Relaxed surfaces of Y3Bi2Te4Ca3 (P-3m1)

Miller indices refer to the conventional cell with roughly a = 4.4 Å, c = 21.9 Å. A slab's termination, or an adsorbate's site, needn't be the most stable one. Unless it was free, the lattice is the bulk crystal's, which may come from another functional.

A (01-14) slab (8 Bi, 12 Ca, 16 Te and 12 Y atoms), relaxed in r2SCAN+rVV10:
48
Lattice="4.4459 0 0 0 26.6939 0 0 0 24.8572" pbc="T T F"
Te 0 4.421 7.529
Bi 0 22.235 7.503
Te 0 8.953 7.56
Te 0 13.495 7.644
Bi 0 17.826 7.552
Te 0 26.608 7.636
Ca 2.223 2.178 7.798
Ca 2.223 6.682 7.751
Ca 2.223 11.195 7.815
Y 2.223 20.043 7.924
Y 2.223 15.743 7.984
Y 2.223 24.35 7.95
Ca 0 4.418 10.712
Te 2.223 6.657 10.844
Ca 0 8.908 10.766
Ca 0 13.394 10.844
Y 0 17.9 10.795
Y 0 22.238 10.772
Y 0 26.618 10.824
Te 2.223 2.17 10.885
Te 2.223 11.158 10.9
Bi 2.223 20.044 10.949
Bi 2.223 24.456 10.95
Te 2.223 15.652 10.98
Te 0 4.377 13.878
Bi 0 22.267 13.907
Bi 0 26.68 13.908
Ca 2.223 6.636 14.013
Te 0 8.872 13.957
Te 0 13.373 14.013
Te 0 17.86 13.972
Y 2.223 20.106 14.033
Y 2.223 2.13 14.062
Ca 2.223 11.122 14.091
Ca 2.223 15.612 14.145
Y 2.223 24.486 14.086
Y 0 4.287 16.873
Y 0 22.373 16.907
Y 0 26.681 16.933
Ca 0 8.835 17.042
Ca 0 13.348 17.106
Ca 0 17.852 17.059
Te 2.223 6.535 17.214
Te 2.223 20.115 17.221
Bi 2.223 2.204 17.305
Te 2.223 11.077 17.298
Te 2.223 15.608 17.329
Bi 2.223 24.489 17.354

A (01-13) slab (16 Bi, 24 Ca, 32 Te and 24 Y atoms), relaxed in r2SCAN+rVV10:
96
Lattice="8.8917 0 0 -2.2229 24.6738 0 0 0 28.9091" pbc="T T F"
Ca 0 10.361 7.697
Te 2.26 12.17 7.759
Te 6.632 12.17 7.759
Ca 0 14.268 8.334
Ca 4.446 14.26 8.316
Te 2.225 16.521 8.513
Te 6.666 16.521 8.513
Bi 2.222 20.76 8.935
Bi 6.669 20.762 8.937
Y 0 18.656 9.118
Y 4.446 18.656 9.12
Bi 0 0.418 9.417
Bi 4.446 0.424 9.422
Y 0.002 22.887 9.582
Y 4.443 22.887 9.582
Y 2.215 2.439 10.139
Y 6.677 2.439 10.139
Te 0 4.722 10.086
Te 4.446 4.681 10.087
Te 0 9.116 10.48
Ca 2.275 6.865 10.581
Ca 6.617 6.865 10.58
Te 4.446 9.113 10.562
Ca 2.289 11.437 10.86
Ca 6.602 11.437 10.86
Te 0 13.664 11.363
Te 4.446 13.705 11.356
Ca 2.21 15.9 11.675
Ca 6.681 15.9 11.675
Te 0 18.141 12.072
Te 4.446 18.133 12.07
Y 2.226 20.392 12.16
Y 6.666 20.392 12.16
Bi 0 22.49 12.577
Bi 4.446 22.493 12.58
Y 0.001 0.008 12.672
Y 4.445 0.008 12.672
Bi 2.223 2.176 13.127
Bi 6.669 2.175 13.127
Y 0 4.329 13.267
Y 4.446 4.326 13.275
Te 2.216 6.548 13.62
Te 6.676 6.549 13.62
Ca 0 8.812 13.731
Ca 4.446 8.814 13.702
Te 2.217 11.005 14.06
Te 6.675 11.005 14.06
Ca 0 13.24 14.452
Ca 4.446 13.237 14.457
Te 2.229 15.471 14.849
Te 6.663 15.471 14.849
Ca 0 17.662 15.207
Ca 4.446 17.664 15.178
Te 2.23 19.928 15.289
Te 6.662 19.927 15.29
Y 0 22.15 15.634
Y 4.446 22.148 15.642
Bi 2.223 24.3 15.782
Bi 6.669 24.301 15.782
Y 2.224 1.795 16.237
Y 6.668 1.795 16.237
Bi 0 3.983 16.329
Bi 4.446 3.986 16.332
Y 2.22 6.084 16.749
Y 6.672 6.084 16.749
Te 0 8.343 16.839
Te 4.446 8.335 16.837
Ca 2.235 10.577 17.234
Ca 6.656 10.577 17.234
Te 4.446 12.812 17.546
Te 0 12.771 17.553
Ca 2.157 15.039 18.049
Ca 6.735 15.039 18.049
Te 0 17.363 18.347
Ca 2.171 19.611 18.328
Ca 6.72 19.611 18.329
Te 4.446 17.361 18.429
Te 0 21.795 18.822
Te 4.446 21.754 18.823
Y 2.231 24.037 18.77
Y 6.661 24.037 18.77
Y 0.002 3.589 19.327
Y 4.443 3.589 19.327
Bi 2.223 1.379 19.487
Bi 6.669 1.384 19.492
Y 0 7.82 19.789
Y 4.446 7.82 19.792
Bi 2.223 5.716 19.974
Bi 6.668 5.715 19.973
Te 2.22 9.955 20.396
Te 6.671 9.955 20.397
Ca 0 12.216 20.593
Ca 4.446 12.208 20.575
Te 2.186 14.307 21.15
Te 6.706 14.306 21.15
Ca 4.446 16.115 21.212
